Relaxed structures: P41212 TeO2(100) on Fddd RuAl2(001)

1 cell of TeO2(100) on 2 of RuAl2(001), with [010] along [100]; the film is strained by +4.8% and −1.6% in the plane and −0.4% along its normal. The learned potential PET-MAD placed the film on the substrate, for up to three pairs of terminations. DFT then relaxed up to 6 Å on each side of the interface, with the rest of the substrate held and the rest of the film rigid, and the same atoms of each slab alone.

The interface (44 Al, 32 O, 22 Ru and 16 Te atoms), relaxed in r2SCAN+rVV10:
114
Lattice="-2.3885 4.0471 0 -6.8574 -4.0471 0 0 0 56" pbc="T T F"
Al -8.115 -0.66 6.668
Al -3.492 -0.66 6.668
Al -5.76 0.654 6.671
Al -1.137 0.654 6.671
Ru -5.74 -2.027 6.87
Ru -3.506 2.02 6.87
Al -6.893 -1.328 8.936
Al -2.271 -1.328 8.936
Al -6.986 1.321 8.938
Al -2.363 1.322 8.938
Ru -4.625 -0.004 9.015
Ru -2.391 4.043 9.015
Al -6.915 -2.713 11.143
Al -4.567 -1.338 11.143
Al -4.68 1.334 11.143
Al -2.333 2.709 11.143
Ru -6.936 -0.002 11.172
Ru -2.313 -0.002 11.172
Al -5.686 -3.356 13.334
Ru -3.429 -2.024 13.334
Al -5.795 -0.691 13.334
Al -1.172 -0.692 13.334
Al -3.451 0.692 13.334
Ru -1.194 2.024 13.334
Ru -5.74 -2.023 15.527
Al -8.106 -0.691 15.527
Al -3.483 -0.691 15.527
Al -5.763 0.692 15.527
Al -1.14 0.692 15.527
Ru -3.506 2.024 15.527
Al -4.6 -2.715 17.72
Al -6.88 -1.332 17.72
Al -2.257 -1.332 17.72
Ru -4.623 0 17.72
Ru 0 0 17.72
Al -2.366 1.332 17.72
Al -6.912 -2.715 19.913
Al -4.569 -1.332 19.913
Ru -6.934 0 19.913
Ru -2.312 0 19.913
Al -4.677 1.332 19.913
Al -2.334 2.715 19.913
Al -5.686 -3.356 22.106
Ru -3.429 -2.024 22.106
Al -5.795 -0.691 22.106
Al -1.172 -0.692 22.106
Al -3.451 0.692 22.106
Ru -1.194 2.024 22.106
Ru -5.752 -2.023 24.313
Al -8.097 -0.691 24.344
Al -3.503 -0.688 24.26
Al -5.765 0.695 24.28
Al -1.141 0.687 24.316
Ru -3.498 2.024 24.288
Al -2.266 -1.299 26.4
Ru -4.61 0.007 26.449
Ru -0.026 0.006 26.54
Al -6.983 1.285 26.465
Al -2.377 1.392 26.522
Al -6.882 -1.412 26.601
Al -4.642 -1.315 28.634
Ru -6.902 0.005 28.623
Ru -2.359 -0.017 28.621
Al -4.742 1.351 28.567
Al -2.32 2.794 28.856
Al -6.809 -2.667 29.222
Te -2.761 0.603 30.857
O -2.575 2.523 30.984
O -6.397 -2.886 31.087
O -4.366 0.427 31.846
Te -9.082 0 32.519
O -1.762 0.233 32.53
Te -5.532 1.664 33.003
O -6.359 0.063 33.54
O -6.862 -2.526 33.913
O -4.042 1.968 34.105
O -4.216 -1.472 34.595
Te -6.023 -1.321 35.099
Te -2.725 0.927 35.38
O -2.118 2.683 35.798
O -5.695 -2.916 36.473
O -4.205 0.605 36.491
O -1.622 0.251 37.038
Te -9.063 -0.114 37.486
Te -5.523 1.72 37.778
O -6.102 -0.049 38.204
O -7.003 -2.538 38.858
O -4.021 2.04 38.862
O -4.221 -1.64 39.411
Te -6.025 -1.29 39.869
Te -2.709 0.918 40.153
O -2.145 2.695 40.581
O -5.695 -2.916 41.23
O -4.205 0.605 41.247
O -1.622 0.251 41.794
Te -9.063 -0.114 42.243
Te -5.523 1.72 42.535
O -6.102 -0.049 42.96
O -7.003 -2.538 43.615
O -4.021 2.04 43.618
O -4.206 -1.68 44.218
Te -6.015 -1.334 44.676
Te -2.73 0.966 44.923
O -2.132 2.7 45.423
O -4.277 0.696 45.96
O -5.79 -2.911 46.085
O -1.713 0.216 46.606
Te -9.174 -0.111 47.111
Te -5.348 1.756 47.431
O -5.888 -0.167 47.723
O -3.88 1.981 48.458
O -7.058 -2.564 48.596
O -4.266 -2.044 49.184
Te -5.949 -1.241 49.308

The strained slab of P41212 TeO2(100) alone (32 O and 16 Te atoms), relaxed in r2SCAN+rVV10:
48
Lattice="-2.3885 4.0471 0 -6.8574 -4.0471 0 0 0 32" pbc="T T F"
Te -2.632 0.965 6.747
O -2.542 2.814 6.874
O -4.303 0.614 7.467
O -5.702 -2.844 7.595
O -1.657 0.5 8.32
Te -8.973 0.034 8.631
Te -5.596 1.625 8.933
O -6.173 -0.092 9.423
O -4.048 1.89 9.979
O -6.973 -2.573 10.099
O -4.207 -1.655 10.595
Te -5.997 -1.331 11.111
Te -2.723 0.932 11.346
O -2.156 2.689 11.776
O -5.69 -2.918 12.452
O -4.2 0.603 12.47
O -1.617 0.249 13.017
Te -9.059 -0.116 13.466
Te -5.518 1.718 13.758
O -6.097 -0.051 14.183
O -6.998 -2.54 14.838
O -4.016 2.038 14.841
O -4.216 -1.642 15.39
Te -6.02 -1.292 15.849
Te -2.704 0.916 16.133
O -2.14 2.693 16.561
O -5.69 -2.918 17.209
O -4.2 0.603 17.227
O -1.617 0.249 17.774
Te -9.059 -0.116 18.223
Te -5.518 1.718 18.514
O -6.097 -0.051 18.94
O -6.998 -2.54 19.595
O -4.016 2.038 19.598
O -4.201 -1.682 20.198
Te -6.01 -1.336 20.655
Te -2.725 0.964 20.903
O -2.127 2.698 21.402
O -4.272 0.694 21.939
O -5.785 -2.913 22.065
O -1.708 0.214 22.585
Te -9.169 -0.113 23.091
Te -5.343 1.754 23.41
O -5.883 -0.169 23.703
O -3.875 1.98 24.437
O -7.053 -2.565 24.575
O -4.261 -2.046 25.164
Te -5.944 -1.243 25.288
